Relaxed structures: P42/mnm ZnSb2O6(100) on R-3c TeO3(10-11)

1 cell of ZnSb2O6(100) on 2 of TeO3(10-11), with [010] along [1-210]; the film is strained by +4.6% and −1.7% in the plane and −1.9% along its normal. The learned potential PET-MAD placed the film on the substrate, for up to three pairs of terminations. DFT then relaxed up to 6 Å on each side of the interface, with the rest of the substrate held and the rest of the film rigid, and the same atoms of each slab alone.

The interface (102 O, 16 Sb, 18 Te and 8 Zn atoms), relaxed in r2SCAN+rVV10:
144
Lattice="4.883 0 0 0 9.1396 0 0 0 50.4" pbc="T T F"
O 0.32 8.348 6.639
O 1.044 1.885 6.723
O 4.719 7.188 6.998
Te 0.057 0.927 7.89
Te 2.387 5.603 7.921
O 0.836 4.578 8.234
O 3.227 0.047 8.285
O 4.15 2.493 8.786
O 1.747 7.114 8.84
O 3.327 4.989 9.437
O 0.884 0.401 9.535
Te 0.007 3.897 9.898
Te 2.482 8.538 9.96
O 1.593 2.907 10.298
O 4.045 7.499 10.304
O 3.231 0.86 10.917
O 0.738 5.399 10.853
O 4.038 3.315 11.496
O 1.602 7.869 11.516
Te 2.45 2.299 11.95
Te 0.011 6.849 11.94
O 0.878 1.294 12.337
O 3.315 5.853 12.339
O 1.755 3.758 12.95
O 4.196 8.328 12.95
O 3.319 1.656 13.516
O 0.877 6.226 13.516
Te 0 0.656 13.956
Te 2.442 5.226 13.956
O 4.005 4.227 14.396
O 1.564 8.796 14.396
O 0.686 2.125 14.961
O 3.128 6.695 14.961
O 4.005 0.024 15.527
O 1.564 4.593 15.527
Te 0 3.594 15.967
Te 2.442 8.164 15.967
O 3.319 2.594 16.407
O 0.877 7.164 16.407
O 1.755 0.492 16.973
O 4.196 5.062 16.973
O 0.877 2.961 17.538
O 3.319 7.53 17.538
Te 2.442 1.961 17.978
Te 0 6.531 17.978
O 4.005 0.961 18.418
O 1.564 5.531 18.418
O 3.128 3.429 18.984
O 0.686 7.999 18.984
O 1.578 1.324 19.562
O 4.009 5.891 19.556
Te 0.009 0.336 19.993
Te 2.429 4.897 20.018
O 0.877 3.865 20.481
O 3.348 8.44 20.471
O 4.144 1.778 20.991
O 1.78 6.387 21.031
O 3.312 4.259 21.582
O 0.861 8.823 21.565
Te 2.454 7.887 22.05
Te 4.843 3.207 22.053
O 1.421 2.093 22.551
O 3.912 6.74 22.64
O 0.736 4.687 23.026
O 3.134 0.178 23.16
O 1.496 7.284 23.532
O 3.842 2.731 23.592
Te 0.12 6.123 24.064
Te 2.325 1.638 24.227
O 1.223 0.259 25.01
O 1.572 3.027 25.145
O 3.945 4.982 25.295
O 1.323 6.004 25.533
O 4.08 7.528 25.477
O 3.675 1.427 25.654
Zn 4.857 3.044 26.251
Sb 4.776 0.017 26.459
Sb 4.733 6.046 26.846
O 0.746 1.442 27.501
O 0.613 7.675 27.617
O 0.64 4.469 27.654
O 3.196 9.098 27.788
O 3.129 3.021 27.861
O 3.083 5.98 27.873
Sb 2.305 1.432 28.761
Sb 2.253 4.471 28.871
Zn 2.269 7.591 28.899
O 1.389 0.019 29.816
O 1.462 2.932 29.796
O 1.331 5.968 29.781
O 3.812 1.399 30.118
O 3.788 4.572 30.157
O 3.869 7.553 30.193
Zn 4.724 2.992 31.115
Sb 4.725 6.017 31.115
Sb 4.726 9.106 31.115
O 0.717 7.561 32.023
O 0.785 1.423 32.065
O 0.783 4.56 32.066
O 3.157 2.992 32.497
O 3.225 5.992 32.454
O 3.226 9.13 32.455
Sb 2.283 1.447 33.405
Sb 2.283 4.536 33.406
Zn 2.284 7.561 33.405
O 1.408 2.991 34.313
O 1.34 5.993 34.356
O 1.339 9.129 34.353
O 3.783 1.422 34.745
O 3.781 4.561 34.747
O 3.85 7.562 34.788
Zn 4.724 2.992 35.695
Sb 4.725 6.017 35.696
Sb 4.726 9.106 35.696
O 0.785 1.423 36.645
O 0.783 4.56 36.646
O 0.717 7.561 36.604
O 3.225 5.992 37.035
O 3.226 9.13 37.036
O 3.157 2.992 37.078
Sb 2.283 1.447 37.986
Sb 2.283 4.536 37.986
Zn 2.284 7.561 37.985
O 1.419 2.992 38.908
O 1.35 5.992 38.945
O 1.349 9.132 38.943
O 3.781 1.41 39.336
O 3.781 4.574 39.335
O 3.861 7.562 39.38
Zn 4.691 2.993 40.229
Sb 4.737 6.029 40.295
Sb 4.738 9.095 40.295
O 0.816 1.446 41.186
O 0.814 4.538 41.189
O 0.767 7.561 41.214
O 3.37 0.028 41.721
O 3.37 5.955 41.719
O 3.3 2.99 41.785
Sb 2.222 1.441 42.544
Sb 2.224 4.54 42.543
Zn 2.125 7.563 42.832
O 1.54 2.992 43.566
O 1.714 0.077 43.721
O 1.722 5.905 43.722

The strained slab of P42/mnm ZnSb2O6(100) alone (48 O, 16 Sb and 8 Zn atoms), relaxed in r2SCAN+rVV10:
72
Lattice="4.883 0 0 0 9.1396 0 0 0 32" pbc="T T F"
O 4.134 1.321 6.84
O 4.133 4.659 6.84
O 3.946 7.56 7.016
Zn 4.496 2.99 7.705
Sb 4.639 6.015 8.02
Sb 4.64 9.105 8.02
O 0.905 1.373 8.841
O 0.904 4.607 8.841
O 0.836 7.56 8.773
O 3.181 2.99 9.346
O 3.238 6.006 9.374
O 3.238 9.114 9.374
Sb 2.267 1.456 10.259
Sb 2.267 4.524 10.259
Zn 2.222 7.56 10.323
O 1.313 0.006 11.225
O 1.397 2.99 11.173
O 1.312 5.974 11.225
O 3.761 1.416 11.611
O 3.761 4.565 11.611
O 3.836 7.561 11.649
Zn 4.698 2.991 12.563
Sb 4.698 6.016 12.564
Sb 4.699 9.105 12.564
O 0.758 1.422 13.513
O 0.757 4.559 13.514
O 0.69 7.561 13.472
O 3.13 2.991 13.945
O 3.198 5.991 13.903
O 3.2 9.129 13.904
Sb 2.257 1.446 14.854
Sb 2.256 4.535 14.854
Zn 2.257 7.56 14.854
O 1.382 2.99 15.762
O 1.314 5.992 15.805
O 1.313 9.129 15.801
O 3.757 1.421 16.194
O 3.755 4.56 16.195
O 3.823 7.561 16.237
Zn 4.698 2.991 17.144
Sb 4.698 6.016 17.144
Sb 4.699 9.105 17.144
O 0.758 1.422 18.094
O 0.757 4.559 18.095
O 0.69 7.561 18.052
O 3.13 2.991 18.526
O 3.198 5.991 18.483
O 3.2 9.129 18.484
Sb 2.257 1.446 19.434
Sb 2.256 4.535 19.435
Zn 2.257 7.56 19.434
O 1.392 2.991 20.356
O 1.324 5.991 20.394
O 1.323 9.131 20.392
O 3.754 1.409 20.784
O 3.754 4.573 20.783
O 3.834 7.561 20.829
Zn 4.665 2.992 21.678
Sb 4.711 6.028 21.743
Sb 4.711 9.094 21.744
O 0.789 1.445 22.635
O 0.788 4.537 22.638
O 0.741 7.56 22.662
O 3.344 0.027 23.17
O 3.274 2.99 23.233
O 3.344 5.955 23.168
Sb 2.195 1.44 23.992
Sb 2.197 4.539 23.992
Zn 2.099 7.562 24.281
O 1.514 2.991 25.014
O 1.688 0.076 25.169
O 1.696 5.904 25.171
